Relaxed structures: P63/mmc Hf2S(10-12) on P63/mmc TiSe(10-10)

1 cell of Hf2S(10-12) on 2 of TiSe(10-10), with [1-210] along [1-210]; the film is strained by +3.2% and +1.5% in the plane and −1.5% along its normal. The learned potential PET-MAD placed the film on the substrate, for up to three pairs of terminations. DFT then relaxed up to 6 Å on each side of the interface, with the rest of the substrate held and the rest of the film rigid, and the same atoms of each slab alone.

The interface (20 Hf, 10 S, 16 Se and 16 Ti atoms), relaxed in r2SCAN+rVV10:
62
Lattice="3.4147 0 0 0 13.5063 0 0 0 38.4" pbc="T T F"
Se 3.413 1.687 7.563
Se 3.413 8.441 7.563
Ti 1.705 0.195 8.844
Ti 1.706 3.178 8.842
Ti 1.705 6.948 8.844
Ti 1.706 9.931 8.842
Se 3.414 5.065 9.428
Se 3.414 11.819 9.428
Se 1.703 1.69 10.754
Se 1.703 8.443 10.754
Ti 3.412 3.418 11.549
Ti 3.411 6.711 11.546
Ti 3.412 10.171 11.549
Ti 3.411 13.464 11.546
Se 1.705 5.067 12.556
Se 1.705 11.82 12.556
Se 3.412 1.627 13.581
Se 3.412 8.315 13.63
Ti 1.705 10.098 14.336
Ti 1.705 3.349 14.423
Ti 1.705 13.469 14.69
Ti 1.705 6.725 14.846
Se 3.412 4.91 15.546
Se 3.413 11.664 15.463
Se 1.706 1.775 16.601
Se 1.706 8.544 16.746
Ti 3.413 0.006 17.159
Ti 3.413 6.681 17.338
Ti 3.413 3.329 17.752
Ti 3.413 9.843 18.316
Se 1.706 12.046 18.314
Se 1.706 5.14 18.586
Hf 1.706 7.651 19.515
Hf 1.706 1.081 19.581
S 3.413 2.869 20.084
S 1.706 10.012 20.345
Hf 3.413 12.009 20.415
Hf 3.414 5.431 20.838
Hf 3.413 8.787 21.851
Hf 3.414 2.288 22.486
S 1.706 4.408 22.58
S 3.413 11.244 22.809
Hf 1.706 13.273 22.77
Hf 1.706 6.881 23.483
Hf 1.706 10.027 24.366
Hf 1.709 3.71 25.14
S 3.412 5.776 25.213
S 1.706 12.543 25.247
Hf 3.413 1.098 25.312
Hf 3.413 8.292 26.158
Hf 3.414 11.374 26.948
Hf 3.413 5.037 27.686
S 0 0.42 27.804
S 1.705 7.075 27.758
Hf 1.704 2.446 27.9
Hf 1.707 9.536 28.752
Hf 1.709 12.797 29.449
Hf 1.708 6.288 30.188
Hf 0.001 3.712 30.36
S 1.709 1.815 30.456
S 3.414 8.329 30.473
Hf 3.413 10.86 30.933

The slab of P63/mmc TiSe(10-10) alone (16 Se and 16 Ti atoms), relaxed in r2SCAN+rVV10:
32
Lattice="3.4147 0 0 0 13.5063 0 0 0 24" pbc="T T F"
Se 3.413 1.687 6.506
Se 3.413 8.441 6.506
Ti 1.705 0.195 7.787
Ti 1.706 3.178 7.785
Ti 1.705 6.948 7.787
Ti 1.706 9.931 7.785
Se 3.414 5.065 8.371
Se 3.414 11.819 8.371
Se 1.703 1.69 9.696
Se 1.703 8.443 9.696
Ti 3.412 3.418 10.492
Ti 3.411 6.711 10.489
Ti 3.412 10.171 10.492
Ti 3.411 13.464 10.489
Se 1.705 5.067 11.499
Se 1.705 11.82 11.499
Se 3.413 1.689 12.564
Se 3.413 8.442 12.564
Ti 1.706 0.047 13.636
Ti 1.706 3.33 13.637
Ti 1.706 6.8 13.636
Ti 1.706 10.083 13.637
Se 3.414 5.065 14.35
Se 3.414 11.819 14.35
Se 1.713 1.688 15.707
Se 1.712 8.441 15.707
Ti 0.006 3.54 16.241
Ti 0.006 6.589 16.242
Ti 0.006 10.293 16.241
Ti 0.006 13.343 16.242
Se 1.713 5.065 17.502
Se 1.713 11.818 17.501

The strained slab of P63/mmc Hf2S(10-12) alone (20 Hf and 10 S atoms), relaxed in r2SCAN+rVV10:
30
Lattice="3.4147 0 0 0 13.5063 0 0 0 25.6" pbc="T T F"
Hf 1.718 7.412 7.083
S 0.01 2.986 7.545
S 1.717 9.946 7.513
Hf 1.718 1.06 7.625
Hf 0.01 11.996 7.84
Hf 0.01 5.516 8.564
Hf 0.01 8.811 9.28
Hf 0.011 2.336 10.089
S 1.718 4.387 10.21
S 0.01 11.245 10.274
Hf 1.718 13.273 10.352
Hf 1.717 6.935 11.058
Hf 1.718 10.026 11.891
Hf 1.721 3.702 12.707
S 0.009 5.768 12.78
S 1.718 12.536 12.814
Hf 0.009 1.091 12.88
Hf 0.01 8.285 13.725
Hf 0.011 11.366 14.515
Hf 0.01 5.029 15.253
S 1.716 7.067 15.325
S 0.012 0.412 15.372
Hf 1.716 2.438 15.467
Hf 1.718 9.528 16.319
Hf 1.72 12.789 17.016
Hf 1.719 6.28 17.755
Hf 0.013 3.705 17.927
S 1.721 1.807 18.024
S 0.011 8.322 18.04
Hf 0.009 10.852 18.5

The interface (20 Hf, 10 S, 16 Se and 16 Ti atoms), relaxed in r2SCAN+rVV10:
62
Lattice="3.4147 0 0 0 13.5063 0 0 0 38.4" pbc="T T F"
Se 3.413 1.687 7.226
Se 3.413 8.441 7.226
Ti 1.705 0.195 8.507
Ti 1.706 3.178 8.505
Ti 1.705 6.948 8.507
Ti 1.706 9.931 8.505
Se 3.414 5.065 9.091
Se 3.414 11.819 9.091
Se 1.703 1.69 10.417
Se 1.703 8.443 10.417
Ti 3.412 3.418 11.212
Ti 3.411 6.711 11.209
Ti 3.412 10.171 11.212
Ti 3.411 13.464 11.209
Se 1.705 5.067 12.219
Se 1.705 11.82 12.219
Se 3.412 1.562 13.272
Se 3.412 8.34 13.272
Ti 1.705 3.327 13.995
Ti 1.705 10.105 14.018
Ti 1.705 6.673 14.45
Ti 1.705 0.006 14.556
Se 3.412 4.858 15.155
Se 3.412 11.64 15.202
Se 1.705 1.915 16.45
Se 1.705 8.487 16.363
Ti 3.413 0.006 16.905
Ti 3.412 6.654 16.877
Ti 3.413 10.03 17.683
Se 1.705 11.966 18.039
Ti 3.412 3.092 18.146
Se 1.705 5.147 18.181
Hf 1.706 7.719 19.209
Hf 1.705 10.652 20.215
Hf 1.706 4.341 20.713
Hf 3.413 1.726 20.786
S 3.413 6.425 20.83
S 1.705 13.175 20.971
Hf 3.413 8.887 21.891
Hf 3.413 12.059 22.575
Hf 3.413 5.655 23.334
S 3.413 1.065 23.443
Hf 1.706 3.073 23.486
S 1.706 7.711 23.47
Hf 1.705 10.273 24.379
Hf 1.705 13.352 25.102
Hf 1.708 7.039 25.942
S 1.705 2.367 26.049
S 3.411 9.105 26.015
Hf 3.412 4.428 26.115
Hf 3.413 11.627 26.968
Hf 3.412 1.18 27.758
Hf 3.413 8.353 28.488
S 3.414 3.732 28.602
S 1.705 10.427 28.554
Hf 1.704 5.733 28.698
Hf 1.707 12.902 29.645
Hf 1.707 2.635 30.157
Hf 1.709 9.641 30.985
Hf 0.003 7.034 31.149
S 0.002 11.642 31.17
S 1.711 5.104 31.26

The strained slab of P63/mmc Hf2S(10-12) alone (20 Hf and 10 S atoms), relaxed in r2SCAN+rVV10:
30
Lattice="3.4147 0 0 0 13.5063 0 0 0 25.6" pbc="T T F"
Hf 1.702 7.873 6.906
Hf 1.709 10.745 7.701
S 1.705 13.306 8.128
Hf 1.704 4.425 8.285
S 3.411 6.432 8.257
Hf 3.412 1.833 8.481
Hf 3.413 8.86 9.336
Hf 3.413 12.141 9.886
Hf 3.413 5.725 10.771
S 3.413 1.07 10.915
S 1.705 7.747 10.928
Hf 1.705 3.099 10.999
Hf 1.706 10.308 11.746
Hf 1.705 13.378 12.54
Hf 1.709 7.065 13.381
S 1.706 2.392 13.488
S 3.412 9.131 13.454
Hf 3.412 4.454 13.554
Hf 3.413 11.652 14.407
Hf 3.412 1.206 15.197
Hf 3.413 8.378 15.927
S 3.414 3.757 16.041
S 1.705 10.453 15.993
Hf 1.704 5.758 16.137
Hf 1.707 12.928 17.084
Hf 1.707 2.661 17.596
Hf 1.709 9.666 18.424
Hf 0.003 7.059 18.588
S 0.002 11.668 18.609
S 1.711 5.13 18.698

The interface (20 Hf, 10 S, 16 Se and 16 Ti atoms), relaxed in r2SCAN+rVV10:
62
Lattice="3.4147 0 0 0 13.5063 0 0 0 38.4" pbc="T T F"
Se 3.413 1.687 7.154
Se 3.413 8.441 7.154
Ti 1.705 0.195 8.436
Ti 1.706 3.178 8.434
Ti 1.705 6.948 8.436
Ti 1.706 9.931 8.434
Se 3.414 5.065 9.019
Se 3.414 11.819 9.019
Se 1.703 1.69 10.345
Se 1.703 8.443 10.345
Ti 3.412 3.418 11.141
Ti 3.411 6.711 11.138
Ti 3.412 10.171 11.141
Ti 3.411 13.464 11.138
Se 1.705 5.067 12.148
Se 1.705 11.82 12.148
Se 3.412 1.506 13.2
Se 3.412 8.425 13.186
Ti 1.704 3.277 13.927
Ti 1.704 10.16 13.99
Ti 1.705 6.725 14.264
Ti 1.705 13.431 14.479
Se 3.412 4.836 15.02
Se 3.412 11.683 15.272
Se 1.705 1.77 16.233
Se 1.705 8.669 16.268
Ti 3.413 6.75 16.581
Ti 3.412 13.488 17.087
Ti 3.412 3.37 17.396
Se 1.705 5.316 17.844
Ti 3.413 9.199 18.236
Se 1.704 12.131 18.494
S 3.412 1.627 19.345
Hf 3.413 6.3 19.649
S 1.705 8.252 19.693
Hf 1.705 3.548 19.854
Hf 1.706 10.641 20.653
Hf 1.705 0.284 20.993
S 1.705 2.714 22.241
Hf 1.706 7.484 22.172
S 3.413 9.526 22.235
Hf 3.413 4.825 22.324
Hf 3.413 12.078 23.033
Hf 3.413 1.583 23.843
Hf 0.001 8.801 24.706
S 3.413 4.128 24.813
S 1.704 10.867 24.779
Hf 1.704 6.189 24.879
Hf 1.705 13.383 25.724
Hf 1.705 2.938 26.502
S 1.706 5.524 27.346
Hf 1.704 10.138 27.264
S 3.412 12.177 27.336
Hf 3.41 7.54 27.484
Hf 3.413 1.117 28.346
Hf 3.412 4.352 28.942
Hf 0.002 11.395 29.775
Hf 1.709 8.839 29.925
S 0.002 6.819 30.059
S 1.707 13.435 30.071
Hf 1.704 2.519 30.528
Hf 1.708 5.336 31.367

The strained slab of P63/mmc Hf2S(10-12) alone (20 Hf and 10 S atoms), relaxed in r2SCAN+rVV10:
30
Lattice="3.4147 0 0 0 13.5063 0 0 0 25.6" pbc="T T F"
S 0 1.576 6.889
S 1.708 8.129 6.856
Hf 0.001 6.182 6.997
Hf 1.708 3.57 7.157
Hf 1.709 10.542 8.001
Hf 1.708 0.332 8.503
Hf 1.709 7.471 9.42
S 1.708 2.77 9.589
S 0.001 9.505 9.552
Hf 0.001 4.846 9.683
Hf 0 12.031 10.413
Hf 0.001 1.589 11.198
Hf 0.004 8.774 12.035
S 0.001 4.101 12.142
S 1.707 10.84 12.108
Hf 1.707 6.163 12.208
Hf 1.708 13.357 13.053
Hf 1.708 2.912 13.831
Hf 1.707 10.111 14.593
S 1.708 5.497 14.675
S 3.414 12.15 14.665
Hf 3.413 7.513 14.813
Hf 0.001 1.09 15.675
Hf 0 4.325 16.271
Hf 0.005 11.368 17.104
Hf 1.712 8.812 17.254
S 0.005 6.793 17.388
S 1.71 13.409 17.4
Hf 1.707 2.493 17.857
Hf 1.711 5.309 18.697
